Relaxed structures from a DFT study of interstitial H at the coherent twin boundary on (112) in Nb (Im-3m)

They can include metastable forms and reference structures, such as a clean host or a free molecule. Learned potentials proposed many of the starting structures, and made any amorphous part.

A guest at one site (HNb156), relaxed in r2SCAN with the slip held:
157
Lattice="0 -9.3442 0 8.5832 4.6721 0 0 0 35.1298" pbc="T T T"
Nb 0.5 -7.004 0.657
Nb 3.361 -7.004 0.657
Nb 0.5 -2.332 0.657
Nb 3.362 -2.332 0.656
Nb 6.223 -2.332 0.656
Nb 6.222 2.34 0.657
Nb 2.414 -4.667 2
Nb 5.275 -4.667 2.001
Nb 8.136 -4.667 2.001
Nb 2.414 0.005 2.001
Nb 5.275 0.005 2.001
Nb 8.136 0.006 2
Nb 1.457 -7.003 3.353
Nb 1.457 -2.331 3.353
Nb 4.318 -2.331 3.353
Nb 7.179 -2.33 3.353
Nb 4.318 2.341 3.353
Nb 7.179 2.341 3.354
Nb 0.498 -4.667 4.705
Nb 3.36 -4.667 4.705
Nb 6.22 -4.667 4.705
Nb 0.498 0.005 4.706
Nb 3.36 0.005 4.705
Nb 6.22 0.005 4.705
Nb 2.383 -7.003 6.048
Nb 2.384 -2.332 6.047
Nb 5.245 -2.332 6.047
Nb 8.106 -2.332 6.047
Nb 5.245 2.34 6.047
Nb 8.106 2.34 6.047
Nb 1.439 -4.671 7.37
Nb 4.3 -4.671 7.37
Nb 7.16 -4.67 7.369
Nb 1.438 0.002 7.369
Nb 4.299 0.002 7.369
Nb 7.161 0.001 7.369
Nb 0.593 -7.011 8.75
Nb 0.592 -2.342 8.748
Nb 3.453 -2.341 8.748
Nb 6.314 2.332 8.749
Nb 3.453 -7.011 8.751
Nb 6.314 -2.34 8.751
Nb 2.018 -4.68 10.114
Nb 4.879 -4.679 10.113
Nb 7.74 -4.682 10.109
Nb 2.016 -0.009 10.109
Nb 4.877 -0.008 10.11
Nb 7.74 -0.009 10.111
Nb 0 -7.02 11.491
Nb 2.861 -7.019 11.493
Nb 0.001 -2.349 11.49
Nb 2.864 -2.347 11.489
Nb 5.726 -2.347 11.491
Nb 5.723 2.325 11.489
Nb 0.949 -4.676 12.817
Nb 3.814 -4.677 12.82
Nb 6.673 -4.685 12.813
Nb 0.948 -0.015 12.808
Nb 3.81 -0.009 12.81
Nb 6.671 -0.008 12.811
Nb 1.931 -7.014 14.149
Nb 4.801 -2.333 14.149
Nb 1.936 -2.334 14.154
Nb 7.657 -2.34 14.154
Nb 4.787 2.334 14.158
Nb 7.651 2.33 14.156
Nb 5.755 -4.66 15.512
Nb 0.036 -4.644 15.501
Nb 2.91 -4.643 15.508
Nb 0.029 -0.006 15.501
Nb 2.888 0.015 15.498
Nb 5.751 0.015 15.508
Nb 1.003 -7.002 16.833
Nb 3.843 -6.98 16.865
Nb 1 -2.294 16.863
Nb 3.874 -2.291 16.855
Nb 6.714 -2.31 16.859
Nb 6.692 2.363 16.868
Nb 7.647 -4.653 18.227
Nb 4.834 -4.631 18.224
Nb 2.057 -4.543 18.222
Nb 1.935 0.031 18.207
Nb 4.788 0.038 18.208
Nb 7.638 0.064 18.211
H 0.65 -5.745 18.29
Nb 0.014 -7.021 19.613
Nb 2.9 -6.997 19.58
Nb 0.013 -2.317 19.57
Nb 2.91 -2.282 19.575
Nb 5.76 -2.316 19.573
Nb 5.729 2.339 19.571
Nb 0.988 -4.651 20.947
Nb 3.838 -4.668 20.937
Nb 6.682 -4.685 20.94
Nb 0.955 -0.013 20.933
Nb 3.832 -0.005 20.919
Nb 6.698 0 20.919
Nb 1.924 -7.023 22.286
Nb 4.789 -2.351 22.284
Nb 7.647 -2.356 22.292
Nb 1.921 -2.345 22.288
Nb 4.779 2.309 22.285
Nb 7.639 2.316 22.284
Nb 0.038 -4.686 23.629
Nb 2.895 -4.691 23.635
Nb 5.751 -4.699 23.628
Nb 0.028 -0.025 23.63
Nb 2.891 -0.024 23.627
Nb 5.756 -0.024 23.621
Nb 6.698 -2.359 24.946
Nb 6.693 2.311 24.95
Nb 0.976 -7.03 24.95
Nb 3.832 -7.035 24.95
Nb 0.973 -2.355 24.952
Nb 3.836 -2.357 24.953
Nb 1.818 -4.69 26.334
Nb 4.679 -4.692 26.332
Nb 7.54 -4.691 26.33
Nb 1.816 -0.018 26.333
Nb 4.678 -0.019 26.33
Nb 7.539 -0.016 26.329
Nb 0.395 -7.021 27.693
Nb 3.256 -7.023 27.693
Nb 0.395 -2.35 27.695
Nb 3.256 -2.349 27.694
Nb 6.118 -2.348 27.691
Nb 6.117 2.322 27.694
Nb 2.415 -4.68 29.072
Nb 5.277 -4.678 29.071
Nb 8.138 -4.679 29.072
Nb 2.416 -0.007 29.073
Nb 5.277 -0.008 29.071
Nb 8.137 -0.007 29.071
Nb 1.472 -7.012 30.396
Nb 1.472 -2.339 30.396
Nb 4.334 -2.339 30.394
Nb 7.196 -2.339 30.394
Nb 4.333 2.332 30.396
Nb 7.194 2.333 30.396
Nb 0.499 -4.673 31.738
Nb 3.36 -4.673 31.737
Nb 6.22 -4.673 31.737
Nb 0.498 -0.001 31.738
Nb 3.36 -0.001 31.738
Nb 6.221 -0.001 31.737
Nb 2.404 -7.007 33.09
Nb 2.404 -2.335 33.089
Nb 5.266 -2.335 33.089
Nb 8.126 -2.335 33.09
Nb 5.264 2.337 33.09
Nb 8.126 2.337 33.09
Nb 1.448 -4.669 34.442
Nb 4.309 -4.669 34.442
Nb 7.169 -4.669 34.442
Nb 1.447 0.002 34.442
Nb 4.309 0.002 34.442
Nb 7.17 0.003 34.442
